Relaxed surfaces of CaO (P63/mmc)

Miller indices refer to the conventional cell with roughly a = 3.3 Å, c = 11.7 Å. A slab's termination, or an adsorbate's site, needn't be the most stable one. Unless it was free, the lattice is the bulk crystal's, which may come from another functional.

A (10-10) slab (16 Ca and 16 O atoms), relaxed in r2SCAN:
32
Lattice="3.3521 0 0 0 11.3761 0 0 0 27.5998" pbc="T T F"
O 1.676 8.532 7.904
Ca 0 7.112 8.504
Ca 0 9.953 8.504
O 1.676 5.717 9.541
O 1.676 11.347 9.541
Ca 0 1.27 10.431
Ca 0 4.418 10.431
O 0 8.532 10.544
O 1.676 2.844 11.165
Ca 1.676 7.112 11.389
Ca 1.676 9.952 11.389
O 0 0.009 12.374
O 0 5.679 12.374
Ca 1.676 1.39 13.307
Ca 1.676 4.298 13.307
O 1.676 8.532 13.421
O 0 2.844 14.179
Ca 0 7.078 14.293
Ca 0 9.986 14.293
O 1.676 5.697 15.226
O 1.676 11.367 15.226
Ca 0 1.424 16.21
Ca 0 4.264 16.21
O 0 8.532 16.435
O 1.676 2.844 17.056
Ca 1.676 6.958 17.169
Ca 1.676 10.107 17.169
O 0 0.029 18.059
O 0 5.659 18.059
Ca 1.676 1.423 19.096
Ca 1.676 4.265 19.096
O 0 2.844 19.696

A (11-28) slab (40 Ca and 40 O atoms), relaxed in r2SCAN:
80
Lattice="5.8061 0 0 0 17.5842 0 0 0 24.8188" pbc="T T F"
Ca 2.13 1.052 7.605
Ca 1.915 5.451 7.612
O 2.817 7.665 7.613
Ca 3.676 9.844 7.605
Ca 3.891 14.243 7.612
O 2.989 16.457 7.613
O 1.223 3.273 7.652
O 4.583 12.065 7.652
Ca 5.031 3.853 8.594
Ca 0.775 12.645 8.594
O 3.887 1.832 8.732
O 0.124 6.183 8.672
Ca 1.019 8.408 8.687
O 1.919 10.625 8.732
O 5.682 14.975 8.672
Ca 4.787 17.2 8.687
Ca 3.974 7.104 9.509
Ca 1.832 15.896 9.509
O 0.984 0.588 9.592
O 3.003 4.979 9.617
O 4.822 9.38 9.592
O 2.804 13.771 9.617
Ca 2.017 2.853 9.785
Ca 3.789 11.645 9.785
Ca 4.864 1.502 10.849
O 0.037 3.669 10.793
Ca 1.016 5.867 10.778
O 1.935 8.079 10.802
Ca 0.942 10.294 10.849
O 5.769 12.461 10.793
Ca 4.79 14.659 10.778
O 3.871 16.871 10.802
Ca 1.929 0.186 11.824
Ca 3.919 4.617 11.811
Ca 3.877 8.978 11.824
Ca 1.887 13.409 11.811
O 2.913 2.42 11.888
O 4.885 6.811 11.858
O 2.893 11.212 11.888
O 0.921 15.603 11.858
O 5.796 1.106 12.931
O 0.01 9.898 12.931
Ca 0.974 3.34 12.995
O 1.982 5.507 12.961
Ca 1.016 7.701 13.008
Ca 4.832 12.132 12.995
O 3.824 14.299 12.961
Ca 4.79 16.493 13.008
Ca 3.846 2.024 13.969
O 4.838 4.239 14.017
Ca 3.919 6.451 14.041
O 2.94 8.649 14.026
Ca 1.961 10.816 13.969
O 0.968 13.031 14.017
Ca 1.887 15.243 14.041
O 2.866 17.441 14.026
Ca 0.886 0.672 15.034
Ca 4.92 9.464 15.034
O 1.919 2.938 15.227
O 0.1 7.339 15.202
O 3.887 11.73 15.227
O 5.707 16.131 15.202
Ca 1.071 5.214 15.31
Ca 4.735 14.006 15.31
O 4.822 1.693 16.087
Ca 3.922 3.91 16.131
O 3.027 6.135 16.147
O 0.984 10.485 16.087
Ca 1.884 12.702 16.131
O 2.779 14.927 16.147
Ca 2.128 8.465 16.224
Ca 3.678 17.257 16.224
O 1.68 0.253 17.167
Ca 0.773 2.474 17.213
O 5.72 4.653 17.206
Ca 4.818 6.867 17.207
O 4.126 9.045 17.167
Ca 5.033 11.266 17.213
O 0.086 13.445 17.206
Ca 0.988 15.659 17.207

A (10-13) slab (40 Ca and 40 O atoms), relaxed in r2SCAN:
80
Lattice="6.7043 0 0 1.6761 14.327 0 0 0 26.5455" pbc="T T F"
O 1.675 14.064 7.714
Ca 5.029 11.708 8.348
Ca 1.676 12.004 8.314
Ca 3.352 4.49 8.575
Ca 6.704 4.496 8.575
O 1.671 3.027 8.663
O 5.033 3.027 8.663
O 1.677 6.322 8.718
O 5.027 6.329 8.716
Ca 3.341 7.909 8.753
Ca 6.716 7.909 8.754
Ca 1.535 0.809 8.899
Ca 5.168 0.81 8.9
O 1.675 9.712 8.896
O 5.029 9.663 8.908
O 3.432 12.434 9.67
O 6.625 12.433 9.672
O 3.352 1.044 10.625
Ca 3.331 10.184 10.581
Ca 6.725 10.186 10.583
O 6.704 1.081 10.683
Ca 1.688 2.845 10.916
Ca 5.016 2.846 10.916
O 3.353 4.532 11.034
O 6.704 4.534 11.04
Ca 1.677 6.181 11.03
Ca 5.027 6.186 11.026
O 3.348 7.929 11.176
O 6.708 7.927 11.178
Ca 1.674 13.14 11.335
Ca 5.029 13.145 11.298
O 1.678 10.814 12.108
O 5.026 10.784 12.119
Ca 1.671 8.45 12.866
Ca 5.033 8.459 12.857
O 3.343 13.643 12.97
O 6.713 13.644 12.97
Ca 3.353 1.036 13.167
Ca 6.704 1.053 13.171
O 1.676 2.752 13.273
O 5.028 2.752 13.273
Ca 3.353 4.451 13.375
Ca 6.703 4.468 13.378
O 1.686 6.188 13.575
O 5.019 6.187 13.575
Ca 3.357 11.381 13.68
Ca 6.699 11.371 13.689
O 3.351 9.016 14.438
O 6.706 9.046 14.426
Ca 3.354 6.691 15.211
Ca 6.704 6.686 15.247
O 1.68 11.902 15.369
O 5.024 11.903 15.367
O 3.353 0.969 15.505
O 6.704 0.972 15.511
Ca 3.351 13.65 15.515
Ca 6.705 13.645 15.52
Ca 1.664 2.658 15.629
Ca 5.04 2.657 15.629
O 3.352 4.422 15.862
O 6.704 4.46 15.92
Ca 1.697 9.647 15.964
Ca 5.008 9.645 15.963
O 1.596 7.397 16.876
O 5.108 7.398 16.874
Ca 1.818 4.694 17.646
Ca 4.888 4.693 17.646
O 3.353 10.119 17.65
O 6.704 10.167 17.638
Ca 1.688 11.922 17.792
Ca 5.017 11.921 17.791
O 3.352 13.509 17.827
O 6.705 13.502 17.83
O 1.681 2.477 17.882
O 5.023 2.476 17.882
Ca 3.353 1.007 17.97
Ca 6.704 1.014 17.971
Ca 3.352 7.827 18.232
Ca 6.704 8.122 18.197
O 3.354 5.767 18.832

A (11-24) slab (32 Ca and 32 O atoms), relaxed in r2SCAN:
64
Lattice="5.8061 0 0 0 13.2047 0 0 0 26.5452" pbc="T T F"
Ca 4.585 1.054 7.634
Ca 1.221 7.656 7.634
O 2.834 2.088 8.28
O 1.852 5.756 8.302
O 2.972 8.69 8.28
O 3.954 12.358 8.302
Ca 1.206 3.608 8.859
Ca 4.6 10.21 8.859
Ca 1.965 0.04 9.046
Ca 3.841 6.643 9.046
O 0.003 1.492 9.473
O 5.803 8.094 9.473
O 4.962 4.775 9.787
O 0.844 11.377 9.787
Ca 3.94 2.745 10.251
Ca 1.866 9.348 10.251
Ca 0.956 6.025 10.462
Ca 4.85 12.627 10.462
O 1.993 3.921 11.04
O 3.813 10.523 11.04
O 2.885 0.597 11.129
O 2.922 7.199 11.129
Ca 1.009 1.867 11.744
Ca 4.797 8.469 11.744
Ca 3.894 5.137 11.9
Ca 1.912 11.74 11.9
O 4.876 3.063 12.567
O 0 6.424 12.552
O 0.93 9.666 12.567
O 0 13.026 12.552
Ca 3.879 1.023 13.221
Ca 1.928 7.625 13.221
Ca 0.975 4.317 13.324
Ca 4.831 10.92 13.324
O 1.973 2.277 13.979
O 2.903 5.519 13.993
O 3.833 8.88 13.979
O 2.903 12.122 13.993
Ca 0.991 0.203 14.645
Ca 4.815 6.806 14.645
Ca 3.912 3.474 14.801
Ca 1.894 10.076 14.801
O 5.788 4.743 15.417
O 0.019 11.346 15.417
O 4.896 1.42 15.505
O 0.91 8.022 15.505
Ca 1.947 5.918 16.083
Ca 3.859 12.52 16.083
Ca 1.037 2.595 16.295
Ca 4.769 9.197 16.295
O 2.059 0.566 16.758
O 3.747 7.168 16.758
O 2.906 3.849 17.072
O 2.9 10.451 17.072
Ca 4.868 5.3 17.5
Ca 0.938 11.902 17.5
Ca 4.109 1.733 17.687
Ca 1.697 8.335 17.687
O 1.051 6.187 18.243
O 4.755 12.789 18.243
O 5.737 3.252 18.266
O 0.069 9.855 18.266
Ca 1.682 4.287 18.911
Ca 4.125 10.889 18.911
